Relaxed structures: P6/mmm NdGa2(10-11) on Fd-3m YPt2(100)

5 cells of NdGa2(10-11) on 4 of YPt2(100), with [10-1-2] along [011]; the film is strained by +2.0% and −4.4% in the plane and +0.9% along its normal. The learned potential PET-MAD placed the film on the substrate, for up to three pairs of terminations. DFT then relaxed up to 6 Å on each side of the interface, with the rest of the substrate held and the rest of the film rigid, and the same atoms of each slab alone.

The interface (50 Ga, 25 Nd, 56 Pt and 28 Y atoms), relaxed in r2SCAN+rVV10:
159
Lattice="-10.7942 0 0 -5.3971 -10.7942 0 0 0 40.32" pbc="T T F"
Pt -10.795 -7.281 7.101
Pt -5.398 -7.281 7.101
Pt -10.795 -1.884 7.101
Pt -5.398 -1.884 7.101
Y -13.491 -8.152 7.61
Y -8.094 -8.152 7.61
Y -8.094 -2.755 7.61
Y -2.697 -2.755 7.61
Pt -14.895 -10.731 8.495
Pt -12.098 -10.733 8.493
Pt -9.498 -10.731 8.495
Pt -6.7 -10.733 8.493
Pt -12.098 -5.336 8.493
Pt -9.498 -5.334 8.495
Pt -6.7 -5.336 8.493
Pt -4.101 -5.334 8.495
Y -10.791 -8.197 9.593
Y -5.394 -8.197 9.593
Y -10.791 -2.8 9.593
Y -5.394 -2.8 9.593
Pt -13.493 -9.432 10.388
Pt -8.096 -9.432 10.388
Pt -13.495 -6.715 10.393
Pt -8.098 -6.715 10.393
Pt -8.096 -4.035 10.388
Pt -2.699 -4.035 10.388
Pt -8.098 -1.318 10.393
Pt -2.7 -1.318 10.393
Y -10.794 -5.444 11.386
Y -5.397 -5.444 11.386
Y -10.794 -0.046 11.386
Y -5.397 -0.046 11.386
Pt -12.143 -8.096 12.3
Pt -9.445 -8.096 12.3
Pt -6.746 -8.096 12.3
Pt -4.048 -8.096 12.3
Pt -9.445 -2.699 12.3
Pt -6.746 -2.699 12.3
Pt -4.048 -2.699 12.3
Pt -1.349 -2.699 12.3
Y -8.096 -5.397 13.254
Y -2.699 -5.397 13.254
Y -8.096 0 13.254
Y -2.699 0 13.254
Pt -10.794 -9.445 14.208
Pt -5.397 -9.445 14.208
Pt -10.794 -6.746 14.208
Pt -5.397 -6.746 14.208
Pt -10.794 -4.048 14.208
Pt -5.397 -4.048 14.208
Pt -10.794 -1.349 14.208
Pt -5.397 -1.349 14.208
Y -13.476 -8.077 15.145
Y -8.123 -8.101 15.082
Y -8.083 -2.715 15.147
Y -2.724 -2.688 15.083
Pt -6.84 -10.789 16.048
Pt -12.194 -10.791 16.083
Pt -12.279 -5.379 16.057
Pt -6.882 -5.402 16.055
Pt -9.471 -0.001 16.111
Pt -9.55 -5.403 16.201
Pt -4.152 -5.398 16.2
Pt -4.111 -0.006 16.222
Y -5.4 -8.094 16.925
Y -10.798 -2.704 16.928
Y -10.717 -8.136 17.003
Y -5.324 -2.661 17.001
Pt -13.541 -9.361 17.987
Pt -8.056 -9.427 18.049
Pt -8.173 -6.821 18.049
Pt -8.137 -1.444 17.98
Pt -2.642 -1.377 18.045
Pt -13.594 -6.75 18.115
Pt -8.214 -4.058 18.134
Pt -2.792 -3.984 18.059
Y -10.725 -0.001 18.697
Y -5.628 -5.479 18.781
Y -11.029 -5.313 18.781
Y -11.192 -10.793 19.004
Pt -11.554 -7.905 19.707
Pt -6.167 -2.888 19.708
Pt -6.348 -8.2 19.824
Pt -11.744 -2.598 19.83
Nd -8.106 -10.791 20.703
Nd -14.164 -8.512 20.774
Nd -8.779 -2.3 20.773
Nd -8.716 -6.711 20.973
Nd -3.313 -4.095 20.985
Ga -10.561 -9.167 21.624
Ga -5.401 -6.45 21.562
Ga -10.809 -4.351 21.57
Ga -5.152 -1.628 21.616
Ga -10.623 -0.001 21.699
Ga -11.878 -6.562 22.038
Ga -6.48 -4.239 22.021
Ga -6.99 -0.007 21.968
Ga -6.45 -8.636 22.377
Ga -11.847 -2.156 22.382
Ga -3.425 -6.483 23.367
Ga -8.823 -4.32 23.361
Ga -8.827 -8.713 23.504
Ga -3.428 -2.096 23.511
Ga -8.817 -0.004 23.666
Nd -12.05 -8.644 24.309
Nd -6.652 -2.164 24.305
Ga -9.743 -6.508 24.402
Nd -6.672 -6.401 24.361
Nd -12.065 -4.396 24.361
Ga -4.341 -4.295 24.411
Nd -1.223 -0.001 24.413
Ga -4.342 -8.59 24.465
Ga -9.74 -2.204 24.46
Ga -4.186 -0.005 24.678
Ga -5.811 -8.641 26.505
Ga -11.208 -6.482 26.505
Ga -5.811 -4.324 26.505
Ga -11.208 -2.165 26.505
Ga -5.811 -0.006 26.505
Nd -8.922 -8.641 26.941
Nd -3.525 -6.482 26.941
Nd -8.922 -4.324 26.941
Nd -3.525 -2.165 26.941
Nd -8.922 -0.006 26.941
Ga -12.04 -8.641 27.366
Ga -6.643 -6.482 27.366
Ga -12.04 -4.323 27.366
Ga -6.643 -2.165 27.366
Ga -1.246 -0.006 27.366
Ga -13.502 -8.64 29.383
Ga -8.104 -6.481 29.383
Ga -2.707 -4.322 29.383
Ga -8.104 -2.163 29.383
Ga -2.707 -0.004 29.383
Nd -5.809 -8.643 29.722
Nd -11.207 -6.484 29.722
Nd -5.809 -4.325 29.722
Nd -11.207 -2.166 29.722
Nd -5.81 -0.007 29.722
Ga -8.833 -8.641 30.439
Ga -3.436 -6.482 30.439
Ga -8.833 -4.324 30.439
Ga -3.436 -2.165 30.439
Ga -8.833 -0.006 30.439
Ga -10.688 -8.642 32.118
Ga -5.291 -6.483 32.118
Ga -10.689 -4.324 32.118
Ga -5.291 -2.165 32.118
Ga -10.689 -0.006 32.118
Nd -13.724 -8.643 32.747
Nd -8.327 -6.484 32.747
Nd -2.929 -4.325 32.747
Nd -8.327 -2.166 32.747
Nd -2.929 -0.007 32.747
Ga -6.27 -8.641 32.946
Ga -11.668 -6.483 32.946
Ga -6.27 -4.324 32.946
Ga -11.668 -2.165 32.946
Ga -6.27 -0.006 32.946

The strained slab of P6/mmm NdGa2(10-11) alone (50 Ga and 25 Nd atoms), relaxed in r2SCAN+rVV10:
75
Lattice="-10.7942 0 0 -5.3971 -10.7942 0 0 0 25.6" pbc="T T F"
Ga -11.379 -8.642 6.913
Ga -5.981 -6.483 6.914
Ga -11.379 -4.324 6.913
Ga -5.981 -2.165 6.914
Ga -0.584 -0.006 6.913
Nd -14.716 -8.646 7.185
Nd -9.319 -6.486 7.185
Nd -3.921 -4.328 7.185
Nd -9.319 -2.169 7.185
Nd -3.921 -0.01 7.185
Ga -6.962 -8.645 7.732
Ga -12.359 -6.486 7.732
Ga -6.963 -4.327 7.731
Ga -1.565 -2.168 7.732
Ga -6.962 -0.01 7.732
Ga -8.717 -8.645 9.473
Ga -3.321 -6.486 9.473
Ga -8.717 -4.327 9.473
Ga -3.321 -2.168 9.473
Ga -8.717 -0.009 9.473
Nd -11.774 -8.645 10.061
Nd -6.377 -6.486 10.062
Nd -11.774 -4.327 10.061
Nd -6.377 -2.168 10.062
Nd -0.98 -0.01 10.061
Ga -14.793 -8.644 10.494
Ga -9.396 -6.485 10.493
Ga -3.998 -4.326 10.494
Ga -9.396 -2.167 10.493
Ga -3.998 -0.008 10.494
Ga -5.561 -8.642 12.36
Ga -10.958 -6.483 12.36
Ga -5.561 -4.324 12.36
Ga -10.958 -2.165 12.36
Ga -5.561 -0.007 12.36
Nd -8.672 -8.642 12.796
Nd -3.275 -6.483 12.796
Nd -8.672 -4.324 12.796
Nd -3.275 -2.165 12.796
Nd -8.672 -0.007 12.796
Ga -11.79 -8.642 13.221
Ga -6.393 -6.483 13.221
Ga -11.79 -4.324 13.221
Ga -6.393 -2.165 13.221
Ga -0.996 -0.006 13.221
Ga -13.252 -8.64 15.238
Ga -7.854 -6.482 15.238
Ga -2.457 -4.323 15.238
Ga -7.855 -2.164 15.238
Ga -2.457 -0.005 15.238
Nd -5.56 -8.643 15.577
Nd -10.957 -6.484 15.577
Nd -5.56 -4.325 15.577
Nd -10.957 -2.167 15.577
Nd -5.56 -0.008 15.577
Ga -8.583 -8.642 16.294
Ga -13.98 -6.483 16.294
Ga -8.583 -4.324 16.294
Ga -3.186 -2.165 16.294
Ga -8.583 -0.006 16.294
Ga -10.439 -8.642 17.973
Ga -5.042 -6.484 17.973
Ga -10.439 -4.325 17.973
Ga -5.042 -2.166 17.973
Ga -10.439 -0.007 17.973
Nd -13.474 -8.643 18.602
Nd -8.077 -6.485 18.602
Nd -2.68 -4.326 18.602
Nd -8.077 -2.167 18.602
Nd -2.68 -0.008 18.602
Ga -6.021 -8.642 18.8
Ga -11.418 -6.483 18.8
Ga -6.021 -4.324 18.8
Ga -11.418 -2.166 18.8
Ga -6.021 -0.007 18.8

The interface (50 Ga, 25 Nd, 56 Pt and 28 Y atoms), relaxed in r2SCAN+rVV10:
159
Lattice="-10.7942 0 0 -5.3971 -10.7942 0 0 0 40.32" pbc="T T F"
Y -13.87 -10.787 7.117
Y -8.473 -10.787 7.117
Y -8.473 -5.39 7.117
Y -3.076 -5.39 7.117
Pt -10.724 -9.354 7.971
Pt -5.327 -9.354 7.971
Pt -10.737 -6.816 7.965
Pt -5.34 -6.816 7.965
Pt -10.724 -3.957 7.971
Pt -5.327 -3.957 7.971
Pt -10.738 -1.419 7.965
Pt -5.34 -1.419 7.965
Y -13.564 -8.087 9.019
Y -8.166 -8.087 9.019
Y -8.166 -2.689 9.019
Y -2.769 -2.689 9.019
Pt -12.384 -10.784 9.597
Pt -6.986 -10.784 9.597
Pt -12.384 -5.387 9.597
Pt -6.986 -5.387 9.597
Pt -9.685 -5.398 10.011
Pt -4.287 -5.398 10.011
Pt -9.685 -0.001 10.011
Pt -4.287 -0.001 10.011
Y -10.853 -8.096 10.857
Y -5.456 -8.096 10.857
Y -10.853 -2.699 10.857
Y -5.456 -2.699 10.857
Pt -13.474 -9.434 11.72
Pt -8.077 -9.434 11.72
Pt -13.468 -6.72 11.742
Pt -8.07 -6.72 11.742
Pt -8.077 -4.036 11.72
Pt -2.68 -4.036 11.72
Pt -8.07 -1.323 11.742
Pt -2.673 -1.323 11.742
Y -10.794 -5.397 12.69
Y -5.397 -5.397 12.69
Y -5.397 0 12.69
Y 0 0 12.69
Pt -12.143 -8.096 13.644
Pt -9.445 -8.096 13.644
Pt -6.746 -8.096 13.644
Pt -4.048 -8.096 13.644
Pt -9.445 -2.699 13.644
Pt -6.746 -2.699 13.644
Pt -4.048 -2.699 13.644
Pt -1.349 -2.699 13.644
Y -13.489 -10.776 14.59
Y -8.08 -10.793 14.612
Y -13.487 -5.392 14.59
Y -8.082 -5.389 14.615
Pt -5.333 -9.428 15.54
Pt -5.332 -6.734 15.518
Pt -10.829 -1.333 15.542
Pt -10.903 -9.445 15.57
Pt -10.91 -6.721 15.555
Pt -10.762 -4.035 15.585
Pt -5.431 -4.041 15.557
Pt -5.371 -1.337 15.567
Y -13.507 -8.085 16.477
Y -8.025 -8.093 16.472
Y -8.072 -2.659 16.47
Y -2.673 -2.726 16.476
Pt -9.333 -10.646 17.346
Pt -9.332 -5.551 17.345
Pt -6.675 -10.679 17.431
Pt -6.673 -5.517 17.429
Pt -3.937 -5.335 17.355
Pt -9.338 -0.068 17.36
Pt -12.069 -5.264 17.568
Pt -6.679 -0.123 17.561
Y -10.739 -8.095 18.405
Y -10.791 -2.764 18.424
Y -5.403 -2.625 18.421
Y -5.441 -8.1 18.478
Pt -8.033 -3.963 19.081
Pt -2.635 -1.44 19.084
Pt -13.466 -9.376 19.234
Pt -13.461 -6.815 19.228
Pt -8.029 -9.52 19.48
Pt -8.027 -6.677 19.482
Pt -2.887 -4.063 19.556
Pt -8.277 -1.336 19.556
Ga -15.123 -10.306 20.886
Ga -4.33 -5.88 20.875
Ga -9.569 -8.095 21.083
Ga -9.563 -3.608 21.065
Ga -4.172 -1.778 21.068
Nd -11.66 -10.395 21.323
Nd -11.658 -5.784 21.32
Ga -13.937 -8.091 21.611
Nd -6.391 -3.804 21.564
Nd -0.992 -1.587 21.57
Nd -6.36 -8.092 21.686
Ga -8.638 -10.269 21.941
Ga -8.637 -5.914 21.939
Ga -3.297 -3.852 22.091
Ga -8.692 -1.534 22.092
Ga -12.395 -8.097 23.618
Ga -7.058 -5.933 23.848
Ga -12.403 -3.802 23.833
Ga -7.008 -1.596 23.838
Ga -7.059 -10.258 23.851
Nd -14.731 -10.182 24.213
Nd -3.936 -6.006 24.213
Nd -9.355 -8.098 24.297
Nd -9.34 -3.763 24.255
Nd -3.942 -1.631 24.258
Ga -11.65 -10.222 24.69
Ga -11.639 -5.973 24.68
Ga -6.265 -3.783 24.741
Ga -0.873 -1.62 24.748
Ga -6.31 -8.096 24.79
Ga -10.134 -10.254 26.608
Ga -4.737 -8.095 26.608
Ga -10.134 -5.936 26.608
Ga -4.737 -3.778 26.608
Ga -10.134 -1.619 26.608
Nd -7.022 -10.254 27.044
Nd -12.419 -8.095 27.044
Nd -7.022 -5.936 27.044
Nd -12.419 -3.778 27.044
Nd -7.022 -1.619 27.044
Ga -14.698 -10.254 27.469
Ga -9.301 -8.095 27.469
Ga -3.904 -5.937 27.469
Ga -9.301 -3.778 27.469
Ga -3.904 -1.619 27.469
Ga -13.237 -10.256 29.486
Ga -7.84 -8.097 29.486
Ga -13.237 -5.938 29.486
Ga -7.84 -3.779 29.486
Ga -2.443 -1.62 29.486
Nd -10.135 -10.253 29.825
Nd -4.738 -8.094 29.825
Nd -10.135 -5.935 29.825
Nd -4.738 -3.776 29.825
Nd -10.135 -1.618 29.825
Ga -7.111 -10.254 30.542
Ga -12.508 -8.095 30.542
Ga -7.111 -5.937 30.542
Ga -12.508 -3.778 30.542
Ga -7.111 -1.619 30.542
Ga -5.256 -10.254 32.221
Ga -10.653 -8.095 32.221
Ga -5.256 -5.936 32.221
Ga -10.653 -3.777 32.221
Ga -5.256 -1.618 32.221
Nd -13.015 -10.253 32.85
Nd -7.618 -8.094 32.85
Nd -13.015 -5.935 32.85
Nd -7.618 -3.776 32.85
Nd -2.221 -1.617 32.85
Ga -9.674 -10.254 33.048
Ga -4.277 -8.095 33.048
Ga -9.674 -5.936 33.048
Ga -4.277 -3.777 33.048
Ga -9.674 -1.619 33.048

The interface (50 Ga, 25 Nd, 56 Pt and 28 Y atoms), relaxed in r2SCAN+rVV10:
159
Lattice="-10.7942 0 0 -5.3971 -10.7942 0 0 0 40.32" pbc="T T F"
Pt -10.793 -9.355 7.209
Pt -5.396 -9.355 7.209
Pt -10.793 -6.802 7.189
Pt -5.396 -6.802 7.189
Pt -10.793 -3.958 7.209
Pt -5.396 -3.958 7.209
Pt -10.793 -1.405 7.189
Pt -5.396 -1.405 7.189
Y -13.493 -8.084 7.752
Y -8.096 -8.084 7.752
Y -8.096 -2.687 7.752
Y -2.699 -2.687 7.752
Pt -12.131 -5.399 9.011
Pt -9.454 -5.396 9.009
Pt -6.734 -5.399 9.011
Pt -4.057 -5.396 9.009
Pt -9.454 0.001 9.009
Pt -6.734 -0.002 9.011
Pt -4.057 0.001 9.009
Pt -1.336 -0.002 9.011
Y -10.791 -8.091 9.838
Y -5.394 -8.091 9.838
Y -10.791 -2.694 9.838
Y -5.394 -2.694 9.838
Pt -13.491 -9.432 10.849
Pt -8.094 -9.432 10.849
Pt -8.094 -4.035 10.849
Pt -2.697 -4.035 10.849
Pt -13.494 -6.744 10.861
Pt -8.097 -6.744 10.861
Pt -8.097 -1.347 10.861
Pt -2.7 -1.347 10.861
Y -10.793 -10.793 11.8
Y -5.396 -10.793 11.8
Y -10.793 -5.396 11.8
Y -5.396 -5.396 11.8
Pt -12.143 -8.096 12.736
Pt -9.445 -8.096 12.736
Pt -6.746 -8.096 12.736
Pt -4.048 -8.096 12.736
Pt -9.445 -2.699 12.736
Pt -6.746 -2.699 12.736
Pt -4.048 -2.699 12.736
Pt -1.349 -2.699 12.736
Y -8.096 -5.397 13.69
Y -2.699 -5.397 13.69
Y -8.096 0 13.69
Y -2.699 0 13.69
Pt -10.84 -9.458 14.604
Pt -5.354 -9.467 14.642
Pt -10.816 -6.742 14.607
Pt -5.416 -4.064 14.595
Pt -5.45 -1.346 14.607
Pt -5.338 -6.756 14.698
Pt -10.736 -4.055 14.686
Pt -10.753 -1.347 14.664
Y -13.628 -8.114 15.613
Y -7.943 -8.086 15.617
Y -8.241 -2.678 15.619
Y -2.538 -2.706 15.625
Pt -6.771 -10.785 16.494
Pt -4.037 -0.01 16.456
Pt -9.372 -5.556 16.553
Pt -12.109 -5.386 16.567
Pt -6.714 -5.4 16.562
Pt -3.974 -5.234 16.552
Pt -6.834 -0.002 16.609
Pt -14.894 -10.783 16.668
Y -10.791 -8.248 17.198
Y -5.394 -2.56 17.202
Y -5.385 -7.871 17.765
Y -10.79 -2.909 17.813
Pt -8.146 -9.312 18.351
Pt -13.538 -6.845 18.373
Pt -8.137 -3.948 18.373
Pt -2.729 -1.47 18.359
Pt -13.566 -9.434 18.66
Pt -7.931 -6.649 18.744
Pt -2.557 -4.141 18.744
Pt -8.188 -1.351 18.665
Y -10.743 -5.949 19.082
Y -5.356 -4.856 19.092
Y -5.274 -0.001 19.102
Y -5.691 -10.774 19.176
Ga -11.906 -8.477 20.423
Ga -6.506 -2.322 20.401
Ga -6.609 -6.628 20.924
Ga -11.992 -4.169 20.909
Nd -8.902 -8.442 21.188
Nd -3.505 -2.36 21.183
Nd -3.404 -6.578 21.294
Nd -8.804 -4.203 21.299
Nd -14.016 -10.79 21.364
Ga -1.878 -0.004 21.551
Ga -5.701 -8.8 21.716
Ga -11.087 -1.99 21.696
Ga -11.262 -6.42 21.948
Ga -11.163 -10.785 21.957
Ga -5.868 -4.371 21.953
Ga -9.313 -10.793 23.522
Ga -9.504 -6.467 23.636
Ga -4.107 -4.322 23.634
Ga -14.954 -8.649 23.666
Ga -9.555 -2.14 23.662
Nd -11.845 -8.638 24.11
Nd -6.449 -6.523 24.135
Nd -11.845 -4.273 24.136
Nd -6.448 -2.143 24.107
Nd -0.96 -0.001 24.332
Ga -14.114 -10.793 24.586
Ga -3.371 -6.478 24.583
Ga -8.762 -4.311 24.579
Ga -8.845 -8.627 24.658
Ga -3.448 -2.164 24.658
Ga -12.637 -10.791 26.491
Ga -7.24 -8.632 26.491
Ga -12.637 -6.473 26.491
Ga -7.24 -4.314 26.491
Ga -1.843 -2.155 26.491
Nd -9.526 -10.791 26.927
Nd -14.923 -8.632 26.927
Nd -9.526 -6.473 26.927
Nd -4.128 -4.314 26.927
Nd -9.526 -2.155 26.927
Ga -6.408 -10.791 27.351
Ga -11.805 -8.632 27.351
Ga -6.408 -6.473 27.351
Ga -11.805 -4.314 27.351
Ga -6.408 -2.156 27.351
Ga -15.741 -10.792 29.368
Ga -10.344 -8.633 29.368
Ga -4.947 -6.475 29.368
Ga -10.344 -4.316 29.368
Ga -4.947 -2.157 29.368
Nd -12.638 -10.79 29.707
Nd -7.241 -8.631 29.707
Nd -12.638 -6.472 29.707
Nd -7.241 -4.313 29.707
Nd -1.844 -2.154 29.707
Ga -9.615 -10.791 30.424
Ga -15.012 -8.632 30.424
Ga -9.615 -6.473 30.424
Ga -4.218 -4.314 30.424
Ga -9.615 -2.156 30.424
Ga -7.76 -10.79 32.103
Ga -13.157 -8.632 32.103
Ga -7.76 -6.473 32.103
Ga -2.362 -4.314 32.103
Ga -7.76 -2.155 32.103
Nd -15.518 -10.789 32.733
Nd -10.121 -8.63 32.733
Nd -4.724 -6.472 32.733
Nd -10.121 -4.313 32.733
Nd -4.724 -2.154 32.733
Ga -12.177 -10.791 32.931
Ga -6.78 -8.632 32.931
Ga -12.177 -6.473 32.931
Ga -6.78 -4.314 32.931
Ga -1.383 -2.155 32.931
